Relaxed surfaces of CrFeP2O8 (C2/m)

Miller indices refer to the conventional cell with roughly a = 7.8 Å, b = 5.2 Å, c = 6.2 Å, beta = 90.2°. A slab's termination, or an adsorbate's site, needn't be the most stable one. Unless it was free, the lattice is the bulk crystal's, which may come from another functional.

A (112) slab with O2H added as an adsorbate (8 Cr, 8 Fe, 1 H, 66 O and 16 P atoms, net moment 1 μB), relaxed in r2SCAN+U with the first 24 atoms held:
99
Lattice="9.3794 0 0 -1.158 10.6409 0 0 0 25.3207" pbc="T T F"
O 3.184 9.034 6.277
O 7.881 9.034 6.271
O 0.295 7.157 6.63
O 4.983 7.161 6.628
O 4.165 1.696 7.149
O 0.219 4.159 7.089
O 4.911 4.16 7.088
P 3.7 7.849 7.1
P 8.391 7.849 7.097
O 8.853 1.696 7.15
O 2.756 6.689 7.406
O 7.442 6.692 7.401
Fe 1.164 5.711 7.554
Fe 5.852 5.714 7.554
Cr 3.539 10.53 7.703
Cr 8.227 10.531 7.703
P 4.229 3.032 7.922
P 8.917 3.032 7.924
O 1.69 0.508 8.315
O 6.382 0.509 8.316
O 2.809 3.554 8.278
O 7.498 3.553 8.279
O -0.612 8.663 8.404
O 4.08 8.663 8.406
O 0.311 2.804 9.218
O 5.008 2.806 9.214
O 2.648 10.541 9.444
O 7.338 10.535 9.444
O 1.199 5.476 9.576
O 5.874 5.483 9.579
P 2.314 0.324 9.695
P 7.009 0.324 9.691
O 1.993 7.803 9.898
O 6.678 7.803 9.886
Cr 1.868 3.548 9.988
Cr 6.56 3.559 9.987
Fe 3.588 8.813 10.317
Fe 8.295 8.781 10.303
O 2.346 1.643 10.524
O 7.046 1.652 10.511
O 0.493 9.907 10.542
O 5.176 9.922 10.549
P 1.294 6.67 10.62
P 5.974 6.682 10.619
O 3.43 4.289 10.913
O 8.12 4.29 10.946
O -0.175 7.092 10.965
O 4.51 7.124 10.969
O 5.574 3.411 11.844
O 0.889 3.406 11.86
O 1.98 6.236 11.884
O 6.653 6.237 11.883
P 8.803 3.836 12.204
P 4.11 3.853 12.177
O 0.221 0.598 12.266
O 4.899 0.624 12.294
O 3.017 8.903 12.323
O 7.734 8.855 12.27
Fe 1.799 1.708 12.541
Fe 6.492 1.718 12.497
Cr 3.536 6.993 12.815
Cr 8.214 6.953 12.829
O 3.398 2.739 12.917
O 8.096 2.708 12.926
P 7.766 10.177 13.101
O 4.228 5.073 13.194
P 3.062 10.229 13.161
O -0.485 5.019 13.27
O 6.278 10.61 13.345
O 2.754 0.038 13.452
O 0.407 7.685 13.599
O 5.08 7.749 13.598
O 6.05 1.871 14.412
O 1.237 1.875 14.452
O 2.603 6.971 14.547
O 7.28 7.01 14.528
O -0.988 9.942 14.459
O 3.718 10.022 14.523
P 1.167 7.424 14.884
P 5.865 7.528 14.887
Cr 6.558 0.011 15.11
Cr 1.769 0.015 15.242
O 2.603 3.961 15.223
Fe 4.237 4.881 15.197
Fe -0.369 4.686 15.289
O 7.414 3.755 15.529
P 1.817 2.724 15.665
P 6.36 2.668 15.74
O 0.488 6.31 15.73
O 5.185 6.403 15.725
O 1.17 8.746 15.728
O 5.932 8.853 15.674
O 5.088 3.432 16.112
O 0.563 3.343 16.312
O 2.578 1.615 16.374
O 6.755 1.462 16.6
H 0.145 8.776 16.861
O -0.404 10.527 16.94
O -0.492 9.327 17.466

A (112) slab (8 Cr, 8 Fe, 64 O and 16 P atoms), relaxed in r2SCAN+U with the first 24 atoms held:
96
Lattice="9.3794 0 0 -1.158 10.6409 0 0 0 25.3207" pbc="T T F"
O 3.184 9.034 6.277
O 7.881 9.034 6.271
O 0.295 7.157 6.63
O 4.983 7.161 6.628
O 4.165 1.696 7.149
O 0.219 4.159 7.089
O 4.911 4.16 7.088
P 3.7 7.849 7.1
P 8.391 7.849 7.097
O 8.853 1.696 7.15
O 2.756 6.689 7.406
O 7.442 6.692 7.401
Fe 1.164 5.711 7.554
Fe 5.852 5.714 7.554
Cr 3.539 10.53 7.703
Cr 8.227 10.531 7.703
P 4.229 3.032 7.922
P 8.917 3.032 7.924
O 1.69 0.508 8.315
O 6.382 0.509 8.316
O 2.809 3.554 8.278
O 7.498 3.553 8.279
O -0.612 8.663 8.404
O 4.08 8.663 8.406
O 0.314 2.806 9.217
O 5.004 2.806 9.216
O 2.648 10.538 9.444
O 7.338 10.538 9.445
O 1.194 5.479 9.576
O 5.883 5.48 9.576
P 2.318 0.323 9.692
P 7.008 0.323 9.693
O 1.991 7.803 9.897
O 6.681 7.803 9.896
Cr 1.869 3.555 9.986
Cr 6.558 3.556 9.986
Fe 3.601 8.79 10.311
Fe 8.292 8.79 10.31
O 2.35 1.648 10.516
O 7.039 1.648 10.516
O 0.491 9.913 10.544
O 5.18 9.914 10.545
P 1.289 6.674 10.623
P 5.978 6.674 10.622
O 3.428 4.288 10.935
O 8.117 4.288 10.935
O -0.178 7.103 10.967
O 4.511 7.104 10.967
O 0.885 3.415 11.853
O 5.574 3.416 11.853
O 1.968 6.232 11.886
O 6.658 6.232 11.885
P 4.107 3.846 12.198
P 8.798 3.846 12.197
O 0.217 0.606 12.276
O 4.906 0.606 12.276
O 3.045 8.872 12.304
O 7.735 8.872 12.303
Fe 1.795 1.729 12.51
Fe 6.484 1.73 12.509
Cr 3.527 6.964 12.834
Cr 8.216 6.964 12.834
O 3.405 2.716 12.923
O 8.095 2.717 12.923
P 3.079 10.196 13.128
P 7.769 10.196 13.127
O -0.485 5.04 13.244
O 4.203 5.04 13.245
O 1.59 10.623 13.377
O 6.281 10.624 13.376
O 0.39 7.715 13.604
O 5.081 7.715 13.604
O 1.317 1.859 14.417
O 6.005 1.859 14.416
O 2.586 6.967 14.54
O 7.275 6.964 14.541
O -0.983 10.008 14.503
O 3.707 10.008 14.504
P 1.167 7.489 14.897
P 5.857 7.488 14.897
Cr 0.7 10.63 15.117
Cr 5.39 10.631 15.117
Fe -0.45 4.805 15.266
Fe 4.238 4.806 15.267
O 2.648 3.827 15.416
O 7.338 3.828 15.414
P 1.699 2.67 15.723
P 6.389 2.671 15.721
O 0.485 6.362 15.733
O 5.173 6.363 15.733
O 1.232 8.825 15.67
O 5.924 8.825 15.669
O 0.418 3.363 16.195
O 5.109 3.362 16.195
O 2.212 1.484 16.546
O 6.902 1.485 16.544
